Relaxed structures from a DFT study of Cl on N's site in ScAl7N8 (Cm)

They can include metastable forms and reference structures, such as a clean host or a free molecule. Learned potentials proposed many of the starting structures, and made any amorphous part.

A periodic cell (Al56ClN63Sc8), relaxed in r2SCAN:
128
Lattice="-10.0372 -6.3218 -0.0035 10.0372 -6.3218 0.0035 0.0141 -6.3218 10.9645" pbc="T T T"
Al 0.045 -9.52 0.026
N 1.963 -9.482 0.005
Sc -4.998 -9.423 0.039
Sc -10.019 -6.321 -0.002
N 2.065 -6.322 0.033
Al 5.027 -6.321 0.049
N 6.991 -6.321 0.038
Sc -4.999 -3.219 0.039
N 1.961 -3.162 0.005
Al 0.043 -3.124 0.027
N -2.902 -9.402 0.057
Sc -0.108 -6.323 0.107
N -2.902 -3.237 0.057
Al -2.47 -11.033 0.955
N -0.574 -11.009 1.002
Al 2.426 -10.979 1.03
Al -7.61 -7.985 1.025
Al 2.528 -7.884 0.956
Al 7.568 -7.93 0.958
N -5.773 -7.845 1.049
N 4.436 -7.837 0.989
Al 2.529 -4.759 0.955
N 4.436 -4.805 0.988
N -0.574 -1.634 1.002
N -0.395 -8.115 1.071
Al -2.237 -7.866 1.092
N -5.775 -4.795 1.05
Al -2.242 -4.776 1.091
N -0.4 -4.53 1.07
Al -5 -11.068 2.752
N -3.086 -11.07 2.765
Al -0.026 -11.045 2.791
N 1.869 -11.043 2.819
N -8.168 -7.921 2.814
Al -5.018 -7.873 2.751
N -3.111 -7.898 2.786
Al 0.096 -7.943 2.817
N 1.987 -7.923 2.805
Al 5.037 -7.896 2.756
N 6.951 -7.894 2.769
Al 10.012 -7.918 2.794
Al -5.018 -4.77 2.751
N -3.111 -4.746 2.786
Al 0.094 -4.7 2.816
N 1.986 -4.719 2.804
N -0.655 -9.483 3.594
N -5.684 -6.321 3.56
Al -2.425 -6.322 3.631
N 4.411 -6.321 3.554
N -0.655 -3.159 3.593
Al -2.474 -12.643 3.667
N -0.564 -12.643 3.7
Al 2.471 -12.643 3.673
Al -7.456 -9.474 3.694
N -5.548 -9.469 3.679
Al -2.538 -9.478 3.664
Al 2.582 -9.491 3.698
N 4.49 -9.495 3.683
Al 7.499 -9.487 3.667
N -0.496 -6.321 3.683
Al 2.532 -6.321 3.667
Sc -0.019 -15.794 5.514
N -2.977 -12.643 5.492
Al 0.01 -12.643 5.54
N 1.964 -12.643 5.53
Sc 5.008 -12.643 5.489
N -7.986 -9.465 5.501
Al -5.001 -9.467 5.519
N -3.055 -9.473 5.51
Sc -0.018 -9.492 5.515
N 2.052 -9.5 5.505
Al 5.036 -9.497 5.523
N 6.982 -9.491 5.514
N -2.96 -6.322 5.48
Al 0.019 -6.321 5.529
N 1.981 -6.321 5.52
Sc 4.987 -6.321 5.497
Al -2.491 -14.228 6.405
Al -2.491 -11.058 6.405
Al 7.547 -11.082 6.442
Al -7.505 -11.033 6.422
Al -2.49 -7.882 6.439
Al 2.532 -7.931 6.425
Al 2.548 -14.229 6.456
N -0.61 -14.125 6.508
N -0.609 -11.161 6.508
Al 2.548 -11.057 6.456
N -5.627 -10.951 6.459
N 4.431 -10.977 6.499
N -5.606 -7.988 6.495
N 4.41 -8.013 6.462
N -0.613 -7.807 6.476
N -0.613 -4.835 6.476
N -3.119 -14.242 8.21
Al -5.048 -11.052 8.219
Al 10.012 -11.059 8.233
N -8.17 -11.034 8.212
N -3.118 -11.043 8.209
Al -0.025 -7.905 8.23
N 1.867 -7.932 8.216
Al 4.989 -7.912 8.223
Al 0.044 -14.208 8.259
N 1.942 -14.205 8.264
Al 0.044 -11.078 8.26
N 1.941 -11.082 8.264
Al 5.043 -11.042 8.263
N 6.956 -11.039 8.272
Al -4.994 -7.923 8.259
N -3.081 -7.925 8.269
Al -2.439 -12.643 8.87
Al -7.616 -12.643 8.99
N -5.761 -12.644 9.008
N -0.625 -6.321 9.044
Al 2.508 -15.803 9.138
N -0.618 -12.643 9.057
N -5.643 -9.495 9.061
Al 2.508 -9.484 9.138
N 4.394 -9.47 9.064
Al -2.447 -15.78 9.174
N -0.539 -15.795 9.158
Al 2.575 -12.644 9.189
N 4.497 -12.643 9.165
Al 7.515 -12.643 9.154
Al -2.447 -9.505 9.174
N -0.539 -9.491 9.158
Cl -3.672 -12.63 10.794
N -7.872 -12.643 10.95
Al -5.869 -12.642 10.948

A periodic cell (Al56ClN63Sc8, charge -2, atomic moments summing to 0.8 μB), relaxed in r2SCAN:
128
Lattice="-10.0372 -6.3218 -0.0035 10.0372 -6.3218 0.0035 0.0141 -6.3218 10.9645" pbc="T T T"
Al 0.033 -9.497 0.01
Al -5.938 -6.325 0.041
Sc -0.193 -6.321 0.017
N 2.061 -6.321 0.007
Al 5.017 -6.321 0.042
N 6.996 -6.322 0.032
Sc -5.015 -3.22 0.049
N -2.934 -3.194 0.049
Al 0.032 -3.147 0.01
N -2.929 -9.45 0.051
Sc -5.011 -9.418 0.051
Al -2.483 -11.034 0.949
Al 2.498 -7.868 0.942
Al -2.233 -7.837 0.95
Al -2.234 -4.809 0.945
Al 2.5 -4.774 0.941
N -0.576 -11.002 0.995
Al 2.385 -10.96 1.032
Al -7.657 -8.006 1.031
Al 7.553 -7.933 0.952
N 4.417 -7.827 0.993
N 4.418 -4.814 0.991
N -0.577 -1.642 0.995
N -0.377 -8.115 1.077
N -5.843 -7.879 1.089
N -5.836 -4.768 1.081
N -0.379 -4.528 1.078
Al -5.001 -11.073 2.746
Al -5.009 -7.88 2.746
N -3.108 -7.911 2.741
Al -5.008 -4.765 2.743
N -3.108 -4.739 2.74
N -3.085 -11.08 2.768
Al -0.038 -11.043 2.786
N 1.853 -11.036 2.83
N -8.187 -7.929 2.829
Al 0.092 -7.934 2.8
N 1.992 -7.919 2.808
Al 5.037 -7.891 2.75
N 6.952 -7.888 2.771
Al 9.997 -7.924 2.791
Al 0.091 -4.709 2.8
N 1.992 -4.722 2.807
Al -2.537 -9.47 3.646
N -0.656 -9.48 3.584
Al 7.499 -9.5 3.647
N -5.68 -6.321 3.556
Al -2.415 -6.324 3.559
N 4.421 -6.321 3.568
N -0.658 -3.165 3.585
Al -2.471 -12.644 3.676
N -0.564 -12.644 3.691
Al 2.473 -12.643 3.662
Al -7.445 -9.483 3.689
N -5.538 -9.478 3.689
Al 2.593 -9.483 3.691
N 4.5 -9.488 3.69
N -0.484 -6.322 3.682
Al 2.541 -6.321 3.667
Sc -5.024 -12.643 5.507
N -2.958 -12.644 5.497
Al 0.023 -12.643 5.533
N 1.986 -12.643 5.521
N -7.963 -9.474 5.497
Al -4.977 -9.485 5.527
N -3.041 -9.49 5.512
Sc -0.004 -9.474 5.491
N 2.075 -9.491 5.499
Al 5.061 -9.48 5.53
N 6.997 -9.475 5.514
Sc 10.033 -9.492 5.495
Sc -5.003 -6.321 5.475
N -2.942 -6.322 5.451
Al 0.019 -6.322 5.521
N 1.989 -6.322 5.519
Al 2.582 -14.237 6.439
Al 7.553 -11.076 6.431
Al -7.486 -11.039 6.426
Al 2.583 -11.049 6.439
Al -2.484 -7.889 6.428
Al 2.551 -7.926 6.429
Al -2.468 -14.205 6.453
N -0.582 -14.148 6.46
Al -2.468 -11.083 6.451
N -0.582 -11.138 6.46
N -5.609 -10.962 6.481
N 4.464 -10.972 6.488
N -5.574 -7.992 6.484
N 4.428 -8.003 6.484
N -0.606 -7.804 6.469
N -0.606 -4.84 6.468
N -3.082 -14.189 8.245
Al 0.101 -14.227 8.208
N 2 -14.236 8.233
N -3.083 -11.098 8.243
Al 0.102 -11.06 8.208
Al 10.012 -11.062 8.225
N -8.169 -11.041 8.205
N 2 -11.05 8.233
Al -0.026 -7.903 8.222
N 1.869 -7.924 8.208
Al -4.993 -14.202 8.251
Al -4.994 -11.083 8.25
Al 5.06 -11.03 8.265
N 6.972 -11.025 8.262
Al -4.978 -7.933 8.26
N -3.067 -7.94 8.259
N -0.413 -12.643 8.897
Al -7.615 -12.643 8.993
N -5.774 -12.642 9.038
N -0.628 -6.322 9.033
N -0.516 -15.799 9.134
Al 2.529 -15.818 9.13
Al 7.509 -12.643 9.139
N -5.626 -9.509 9.056
N -0.517 -9.487 9.134
Al 2.53 -9.469 9.131
N 4.412 -9.454 9.062
Al -2.428 -15.718 9.192
Al -2.266 -12.641 9.178
Al 2.555 -12.643 9.17
N 4.504 -12.642 9.151
Al -2.429 -9.569 9.191
Cl -3.821 -12.666 10.932
N 1.967 -15.797 10.952
N -7.905 -12.644 10.957
Sc 10.045 -12.644 10.965
N 1.964 -9.491 10.952

A periodic cell (Al56ClN63Sc8, charge -1, atomic moments summing to 0.4 μB), relaxed in r2SCAN:
128
Lattice="-10.0372 -6.3218 -0.0035 10.0372 -6.3218 0.0035 0.0141 -6.3218 10.9645" pbc="T T T"
Al 0.043 -9.505 0.006
Sc -5.003 -9.423 0.043
N -2.911 -9.424 0.044
Al -5.925 -6.316 0.033
Sc -0.155 -6.307 0.022
N 2.059 -6.32 0.006
Al 5.025 -6.32 0.037
N 6.998 -6.312 0.027
Sc -5.021 -3.215 0.041
N -2.936 -3.184 0.038
Al 0.025 -3.149 0.009
Al -2.47 -11.032 0.948
Al 2.512 -7.871 0.939
Al 7.555 -7.922 0.95
Al -2.274 -4.773 0.945
Al 2.517 -4.772 0.941
N -0.569 -11.001 0.99
Al 2.389 -10.962 1.031
Al -7.643 -8.004 1.021
Al -2.244 -7.884 1.033
N 4.424 -7.823 0.987
N 4.429 -4.81 0.984
N -0.578 -1.645 0.99
N -0.393 -8.104 1.054
N -5.817 -7.873 1.066
N -5.828 -4.767 1.076
N -0.423 -4.553 1.064
Al -4.999 -11.072 2.744
Al -5.017 -7.88 2.746
Al 5.038 -7.891 2.748
Al -5.012 -4.764 2.742
N -3.101 -4.749 2.731
N -3.084 -11.076 2.761
Al -0.034 -11.043 2.784
N 1.856 -11.037 2.826
N -8.177 -7.928 2.817
N -3.109 -7.908 2.762
Al 0.095 -7.937 2.791
N 1.99 -7.921 2.796
N 6.951 -7.889 2.765
Al 10.004 -7.921 2.784
Al 0.081 -4.712 2.795
N 1.981 -4.724 2.792
N -0.656 -9.476 3.577
Al 7.499 -9.497 3.645
N -5.678 -6.322 3.551
Al -2.423 -6.321 3.595
N 4.415 -6.32 3.558
N -0.658 -3.165 3.573
Al -2.47 -12.646 3.671
N -0.562 -12.644 3.687
Al 2.474 -12.643 3.659
Al -7.452 -9.485 3.684
N -5.543 -9.478 3.68
Al -2.536 -9.478 3.656
Al 2.593 -9.485 3.689
N 4.502 -9.488 3.686
N -0.494 -6.325 3.673
Al 2.536 -6.321 3.659
N -2.962 -12.644 5.493
Al 0.024 -12.647 5.527
N 1.984 -12.644 5.517
N -7.97 -9.475 5.491
Al -4.986 -9.483 5.521
N -3.046 -9.486 5.507
Sc -0.003 -9.48 5.49
N 2.074 -9.491 5.497
Al 5.058 -9.482 5.527
N 6.997 -9.476 5.514
Sc 10.028 -9.489 5.489
Sc -5.015 -6.321 5.475
N -2.95 -6.319 5.458
Al 0.022 -6.326 5.517
N 1.988 -6.325 5.512
Sc 5.008 -6.321 5.501
Al -2.469 -14.204 6.447
Al 2.575 -14.238 6.435
Al -2.471 -11.074 6.429
Al 2.576 -11.052 6.436
Al 7.554 -11.077 6.43
Al -7.492 -11.04 6.419
Al -2.484 -7.888 6.426
Al 2.553 -7.928 6.427
N -0.585 -14.146 6.463
N -0.585 -11.147 6.466
N -5.615 -10.963 6.473
N 4.457 -10.971 6.489
N -5.581 -7.992 6.481
N 4.435 -8.003 6.484
N -0.607 -7.808 6.465
N -0.606 -4.841 6.464
Al -4.998 -14.206 8.248
Al 0.097 -14.235 8.204
N 1.991 -14.233 8.233
Al -5.008 -11.075 8.24
N -3.093 -11.069 8.22
Al 0.094 -11.073 8.212
N 1.989 -11.062 8.236
Al 10.016 -11.066 8.222
N -8.165 -11.045 8.204
Al -0.022 -7.907 8.219
N 1.873 -7.928 8.208
N -3.071 -14.181 8.268
Al 5.051 -11.035 8.261
N 6.965 -11.028 8.259
Al -4.982 -7.931 8.253
N -3.07 -7.932 8.254
N -0.451 -12.664 8.924
Al -7.609 -12.647 8.992
N -5.76 -12.646 9.043
N -0.626 -6.324 9.031
N -0.524 -15.8 9.135
Al 2.527 -15.817 9.124
Al -2.3 -12.58 9.093
Al 7.514 -12.644 9.136
N -5.629 -9.505 9.052
N -0.521 -9.495 9.134
Al 2.523 -9.475 9.13
N 4.411 -9.457 9.064
Al -2.435 -15.754 9.169
Al 2.566 -12.647 9.166
N 4.504 -12.645 9.151
Al -2.434 -9.541 9.176
Cl -3.781 -12.593 10.924
N 1.971 -15.795 10.95
N -7.895 -12.644 10.954
N 1.959 -9.498 10.957
Sc 0.017 -6.326 10.957

A periodic cell (Al28ClN31Sc4), relaxed in r2SCAN:
64
Lattice="-5.0116 6.3218 5.4805 5.0116 6.3218 -5.4805 -5.0257 6.3218 -5.484" pbc="T T T"
Al 0.081 11.035 -8.139
N -0.609 9.464 -7.403
Al -2.406 12.653 -7.361
Al -2.49 9.48 -7.342
N -0.493 12.654 -7.307
Sc 0.058 9.397 -5.468
N -3.007 9.535 -5.525
Al -4.914 9.556 -5.484
Sc -4.968 12.649 -5.498
N -2.894 12.647 -5.521
Al -4.954 15.754 -5.499
N -3.048 15.759 -5.513
Sc 4.945 6.356 -5.443
N 2.159 9.374 -5.447
Al -2.408 11.072 -4.62
Al -2.422 14.224 -4.612
N -0.736 7.836 -4.464
Al -2.631 7.987 -4.483
N -5.591 10.997 -4.524
N -0.531 11.13 -4.541
N -5.581 14.302 -4.522
N -5.362 17.225 -4.46
Al 2.878 7.884 -4.44
N -5.266 8.123 -4.417
Al 0.023 4.76 -2.753
Al 0.051 7.874 -2.774
N -3.048 11.031 -2.818
Al 0.058 11.044 -2.777
Al -5.002 11.073 -2.76
Al -5.007 14.231 -2.762
N -3.061 14.237 -2.782
N 1.959 4.748 -2.744
N 1.977 7.906 -2.74
N -3.065 4.703 -2.623
N -3.03 7.925 -2.628
Al -4.902 7.96 -2.634
Al -2.396 12.638 -2.115
N -0.559 12.638 -1.988
Al -7.587 12.652 -1.965
N -5.723 12.668 -1.955
N -0.576 6.323 -1.94
N -5.608 9.529 -1.883
N -0.483 9.482 -1.85
Al -2.394 3.122 -1.794
N -0.492 3.156 -1.824
Al -2.455 6.315 -1.813
Al -7.498 9.49 -1.849
Al -2.378 9.503 -1.815
Cl -3.671 12.304 -0.245
Al -4.948 6.328 0.016
N -3.003 6.311 0.026
N -2.815 9.539 0.027
Sc -4.928 9.589 0.04
N -7.864 12.641 -0.023
Al -5.877 12.622 -0.007
Al -2.435 4.694 0.918
N -5.555 7.847 0.944
Al -2.426 7.921 0.913
Al -7.663 10.97 1.009
Al -2.208 11.066 1.046
N -5.808 11.093 1.064
N -3.079 4.72 2.712
Al -4.962 7.921 2.708
N -3.089 7.931 2.702

A periodic cell (Al56ClN63Sc8), relaxed in r2SCAN:
128
Lattice="-10.0372 -6.3218 -0.0035 10.0372 -6.3218 0.0035 0.0141 -6.3218 10.9645" pbc="T T T"
N -2.89 -9.475 0.048
Al 0.022 -9.504 0.022
N 1.949 -9.472 0.012
Sc -4.993 -9.41 0.036
N 2.05 -6.312 0.025
Al 5.024 -6.317 0.045
N 6.989 -6.338 0.034
Sc -4.995 -3.212 0.03
N -2.911 -3.233 0.047
Al 0.046 -3.116 0.026
Sc -0.116 -6.283 0.089
Al 2.526 -7.87 0.947
Al -2.467 -11.067 0.953
N -0.569 -11.004 0.999
Al 2.449 -10.98 1.016
N -0.463 -8.069 1.039
Al -7.623 -7.986 1.034
Al 7.567 -7.935 0.956
N 4.429 -7.833 0.985
N -5.734 -4.818 1.025
Al 2.52 -4.751 0.951
N 4.431 -4.8 0.981
N -0.574 -1.625 0.999
N -5.799 -7.862 1.085
Al -2.3 -7.925 1.095
Al -2.233 -4.764 1.074
N -0.379 -4.507 1.088
Al -5.006 -11.068 2.745
Al 5.038 -7.894 2.749
Al -5.005 -4.771 2.744
N -3.09 -11.075 2.762
Al -0.017 -11.045 2.782
N 1.881 -11.04 2.805
N -8.175 -7.92 2.824
Al -5.032 -7.875 2.768
N -3.12 -7.898 2.791
Al 0.076 -7.927 2.795
N 1.968 -7.917 2.788
N 6.952 -7.891 2.766
Al 10.008 -7.914 2.796
N -3.105 -4.738 2.791
Al 0.1 -4.689 2.824
N 1.991 -4.714 2.808
N 4.407 -6.323 3.55
N -0.657 -9.476 3.572
N -5.682 -6.314 3.564
Al -2.433 -6.314 3.634
N -0.654 -3.152 3.599
Al -2.473 -12.641 3.664
N -0.562 -12.634 3.696
Al 2.472 -12.639 3.672
Al -7.453 -9.472 3.698
N -5.546 -9.473 3.687
Al -2.542 -9.485 3.663
Al 2.579 -9.483 3.686
N 4.486 -9.492 3.671
Al 7.501 -9.485 3.663
N -0.504 -6.316 3.676
Al 2.529 -6.32 3.662
Sc -0.011 -15.795 5.514
N -2.976 -12.643 5.486
Al 0.012 -12.639 5.535
N 1.965 -12.638 5.527
Sc 5.004 -12.638 5.493
N -7.982 -9.463 5.504
Al -5.002 -9.469 5.523
N -3.054 -9.478 5.509
Sc -0.022 -9.489 5.501
N 2.048 -9.494 5.495
Al 5.033 -9.49 5.517
N 6.977 -9.495 5.501
N -2.964 -6.327 5.479
Al 0.015 -6.322 5.523
N 1.977 -6.319 5.516
Sc 4.988 -6.319 5.495
Al -2.485 -14.237 6.382
Al -2.493 -11.061 6.405
Al 7.545 -11.083 6.432
Al -7.504 -11.032 6.421
Al -2.491 -7.886 6.437
Al 2.53 -7.927 6.422
Al 2.548 -14.225 6.455
N -0.604 -14.124 6.495
N -0.61 -11.156 6.502
Al 2.547 -11.05 6.451
N -5.626 -10.953 6.463
N 4.428 -10.969 6.496
N -5.606 -7.986 6.495
N 4.407 -8.006 6.463
N -0.612 -7.81 6.472
N -0.615 -4.837 6.471
N -3.1 -14.266 8.166
Al 0.044 -14.211 8.249
N -3.122 -11.051 8.216
Al 10.01 -11.063 8.229
N -8.172 -11.033 8.212
Al -5.05 -11.046 8.224
Al -0.024 -7.904 8.227
N 1.871 -7.92 8.215
Al 5.004 -7.907 8.225
N 1.94 -14.203 8.261
Al 0.046 -11.075 8.252
N 1.942 -11.073 8.259
N 6.952 -11.055 8.258
Al 5.04 -11.04 8.26
Al -4.998 -7.919 8.259
N -3.084 -7.933 8.264
Al -2.431 -12.655 8.84
Al -7.605 -12.635 8.997
N -5.75 -12.623 9.022
N -0.615 -12.647 9.042
N -0.627 -6.323 9.043
N -0.54 -15.797 9.149
Al 2.5 -15.799 9.139
Al 7.513 -12.652 9.149
N -5.651 -9.489 9.059
Al 2.512 -9.475 9.135
N 4.398 -9.465 9.061
Al -2.448 -15.805 9.156
Al 2.569 -12.637 9.183
N 4.491 -12.64 9.162
Al -2.445 -9.512 9.174
N -0.538 -9.491 9.156
Cl -3.672 -13.072 10.68
Al -5.848 -12.673 10.961
Sc -9.996 -12.637 10.96
N -7.863 -12.643 10.953
N 1.975 -9.476 10.963

A periodic cell (Al56ClN63Sc8, charge -2, atomic moments summing to 0.8 μB), relaxed in r2SCAN:
128
Lattice="-10.0372 -6.3218 -0.0035 10.0372 -6.3218 0.0035 0.0141 -6.3218 10.9645" pbc="T T T"
Al 0.034 -9.506 0.022
Al -5.939 -6.354 0.043
N -7.922 -6.326 0.002
Sc -0.217 -6.321 0.026
N 2.049 -6.32 0.017
N 6.988 -6.326 0.041
Sc 10.027 -6.327 0.004
Al 0.025 -3.145 0.019
N -2.909 -9.472 0.062
Sc -4.999 -9.394 0.065
Al 5.011 -6.314 0.05
Sc -5.019 -3.216 0.05
N -2.946 -3.193 0.057
Al 2.496 -7.868 0.948
Al -2.24 -4.825 0.939
Al 2.494 -4.768 0.945
Al -2.478 -11.048 0.959
N -0.572 -11.011 1.006
Al 2.403 -10.971 1.033
Al -7.679 -8.009 1.049
Al -2.236 -7.859 0.986
Al 7.549 -7.933 0.96
N 4.413 -7.825 0.999
N 4.417 -4.803 0.994
N -0.584 -1.642 1.005
N -0.381 -8.118 1.086
N -5.875 -7.892 1.129
N -5.803 -4.797 1.063
N -0.381 -4.529 1.085
Al -5.006 -4.774 2.744
N -3.112 -4.742 2.745
Al -5.006 -11.072 2.752
N -3.089 -11.082 2.774
Al -0.031 -11.043 2.792
N 1.864 -11.04 2.83
N -8.201 -7.928 2.848
Al -5.021 -7.886 2.768
N -3.116 -7.92 2.759
Al 0.089 -7.935 2.81
N 1.988 -7.919 2.814
Al 5.033 -7.892 2.757
N 6.947 -7.89 2.777
Al 9.987 -7.927 2.802
Al 0.083 -4.71 2.808
N 1.986 -4.722 2.815
N -0.656 -9.483 3.593
N -5.682 -6.321 3.569
Al -2.423 -6.325 3.566
N 4.414 -6.322 3.572
N -0.666 -3.169 3.594
Al -2.474 -12.645 3.681
N -0.566 -12.642 3.697
Al 2.473 -12.646 3.675
Al -7.452 -9.482 3.7
N -5.545 -9.483 3.703
Al -2.539 -9.478 3.658
Al 2.59 -9.484 3.697
N 4.496 -9.493 3.689
Al 7.492 -9.503 3.653
N -0.492 -6.324 3.691
Al 2.534 -6.32 3.676
Sc -5.027 -12.641 5.511
N -2.961 -12.644 5.501
Al 0.02 -12.642 5.539
N 1.981 -12.639 5.532
Sc 5.032 -12.638 5.49
N -7.97 -9.474 5.507
Al -4.981 -9.482 5.536
N -3.044 -9.49 5.521
Sc -0.005 -9.475 5.502
N 2.072 -9.488 5.505
Al 5.057 -9.481 5.534
N 6.992 -9.478 5.519
Sc 10.028 -9.491 5.502
N -2.944 -6.323 5.459
Al 0.014 -6.322 5.529
N 1.983 -6.321 5.528
Al 2.575 -14.235 6.447
Al 7.547 -11.077 6.44
Al -7.491 -11.037 6.434
Al 2.578 -11.046 6.448
Al -2.49 -7.888 6.439
Al 2.55 -7.924 6.439
Al -2.469 -14.208 6.452
N -0.583 -14.147 6.465
Al -2.472 -11.083 6.455
N -0.586 -11.139 6.47
N -5.616 -10.959 6.484
N 4.459 -10.969 6.498
N -5.58 -7.987 6.49
N 4.427 -8.002 6.491
N -0.612 -7.804 6.478
N -0.612 -4.84 6.477
N -3.074 -14.194 8.239
Al 0.094 -14.225 8.214
N 1.992 -14.23 8.242
N -3.095 -11.093 8.246
Al 0.096 -11.057 8.217
Al 10.009 -11.06 8.233
N -8.173 -11.037 8.213
N 1.994 -11.047 8.242
Al -0.028 -7.904 8.231
N 1.867 -7.921 8.218
Al -4.989 -14.199 8.26
Al -5.006 -11.074 8.252
Al 5.055 -11.024 8.275
N 6.968 -11.026 8.272
Al -4.984 -7.927 8.265
N -3.072 -7.938 8.27
N -0.427 -12.641 8.903
Al -7.619 -12.637 9.002
N -5.781 -12.627 9.036
N -0.631 -6.321 9.038
N -0.514 -15.798 9.145
Al 2.524 -15.812 9.135
N -5.631 -9.501 9.062
N -0.527 -9.486 9.145
Al 2.529 -9.466 9.141
N 4.412 -9.447 9.078
Al -2.426 -15.723 9.199
Al -2.279 -12.623 9.171
Al 2.55 -12.639 9.181
N 4.497 -12.638 9.16
Al 7.506 -12.643 9.151
Al -2.439 -9.569 9.199
Cl -3.831 -12.922 10.86
N 1.974 -15.802 10.963
N 1.954 -9.487 10.957

A periodic cell (Al56ClN63Sc8, charge -1, atomic moments summing to 0.4 μB), relaxed in r2SCAN:
128
Lattice="-10.0372 -6.3218 -0.0035 10.0372 -6.3218 0.0035 0.0141 -6.3218 10.9645" pbc="T T T"
N -2.849 -9.506 0.049
Al 0.041 -9.511 0.013
N 1.97 -9.475 0.001
Al -5.879 -6.358 0.028
N 2.042 -6.304 0.015
Al 5.029 -6.302 0.042
N 6.998 -6.323 0.03
Sc -5.011 -3.19 0.029
N -2.949 -3.157 0.039
Al 0.029 -3.13 0.017
Sc -4.964 -9.378 0.052
Sc -0.172 -6.27 0.051
Al 2.514 -7.858 0.938
Al -2.268 -4.786 0.908
Al 2.518 -4.752 0.942
Al -2.447 -11.075 0.956
N -0.544 -11.014 1
Al 2.449 -10.977 1.016
N -0.429 -8.088 1.037
Al -7.657 -7.996 1.044
Al 7.561 -7.914 0.955
N 4.419 -7.811 0.987
N -5.735 -4.814 1.028
N 4.433 -4.788 0.978
N -0.572 -1.628 0.999
Al -2.27 -7.952 1.107
N -5.853 -7.879 1.128
N -0.409 -4.515 1.081
Al -5.001 -11.068 2.741
Al 5.041 -7.885 2.745
Al -4.992 -4.773 2.736
N -3.098 -4.748 2.73
N -3.082 -11.083 2.765
Al -0.006 -11.048 2.783
N 1.892 -11.033 2.809
N -8.187 -7.919 2.84
Al -5.035 -7.885 2.781
N -3.124 -7.927 2.798
Al 0.088 -7.929 2.786
N 1.979 -7.916 2.79
N 6.954 -7.884 2.767
Al 10.001 -7.917 2.797
Al 0.08 -4.697 2.804
N 1.982 -4.715 2.802
N -0.646 -9.479 3.57
Al 7.499 -9.498 3.638
N -5.675 -6.312 3.567
Al -2.427 -6.317 3.591
N 4.413 -6.318 3.556
N -0.66 -3.157 3.587
Al -2.465 -12.644 3.673
N -0.556 -12.634 3.695
Al 2.479 -12.637 3.671
Al -7.455 -9.478 3.694
N -5.547 -9.484 3.698
Al -2.532 -9.496 3.671
Al 2.598 -9.477 3.686
N 4.504 -9.488 3.673
N -0.497 -6.321 3.671
Al 2.534 -6.316 3.659
Sc -5.028 -12.636 5.496
N -2.959 -12.64 5.49
Al 0.028 -12.638 5.533
N 1.984 -12.63 5.526
Sc 5.023 -12.63 5.491
N -7.974 -9.466 5.502
Al -4.988 -9.475 5.528
N -3.044 -9.484 5.512
Sc -0.003 -9.481 5.495
N 2.072 -9.485 5.494
Al 5.058 -9.477 5.523
N 6.997 -9.479 5.502
Sc 10.029 -9.484 5.497
N -2.949 -6.319 5.458
Al 0.018 -6.323 5.516
N 1.983 -6.321 5.512
Al -2.461 -14.209 6.426
Al 2.567 -14.228 6.444
Al -2.475 -11.07 6.423
Al 7.555 -11.076 6.424
Al -7.497 -11.035 6.418
Al 2.572 -11.041 6.447
Al -2.483 -7.884 6.43
Al 2.553 -7.921 6.429
N -0.577 -14.136 6.466
N -0.588 -11.146 6.484
N -5.624 -10.955 6.466
N 4.452 -10.959 6.495
N -5.587 -7.982 6.485
N 4.433 -7.995 6.482
N -0.604 -7.808 6.466
N -0.606 -4.84 6.467
Al -4.981 -14.201 8.246
N -3.045 -14.2 8.22
Al 0.079 -14.223 8.217
N 1.976 -14.214 8.245
Al 0.079 -11.073 8.235
N 1.976 -11.054 8.249
Al 10.02 -11.064 8.223
N -8.163 -11.036 8.207
Al -5.029 -11.046 8.228
N -3.122 -11.038 8.202
Al -0.019 -7.903 8.223
N 1.88 -7.914 8.214
Al 5.052 -11.023 8.266
N 6.965 -11.039 8.251
Al -4.984 -7.914 8.255
N -3.073 -7.923 8.254
N -0.509 -12.665 8.966
Al -7.593 -12.631 9.001
N -5.745 -12.609 9.041
N -5.639 -9.483 9.05
N -0.622 -6.32 9.035
N -0.513 -15.8 9.138
Al 2.518 -15.802 9.128
Al 7.517 -12.645 9.141
Al -2.354 -12.528 9.066
N -0.528 -9.487 9.143
Al 2.529 -9.464 9.142
N 4.418 -9.446 9.074
Al -2.424 -15.781 9.156
Al 2.564 -12.635 9.178
N 4.498 -12.631 9.157
Al -2.442 -9.53 9.182
Cl -3.773 -13.272 10.716
Sc -9.996 -12.645 10.951
N -7.87 -12.643 10.957
N 1.957 -9.479 10.961
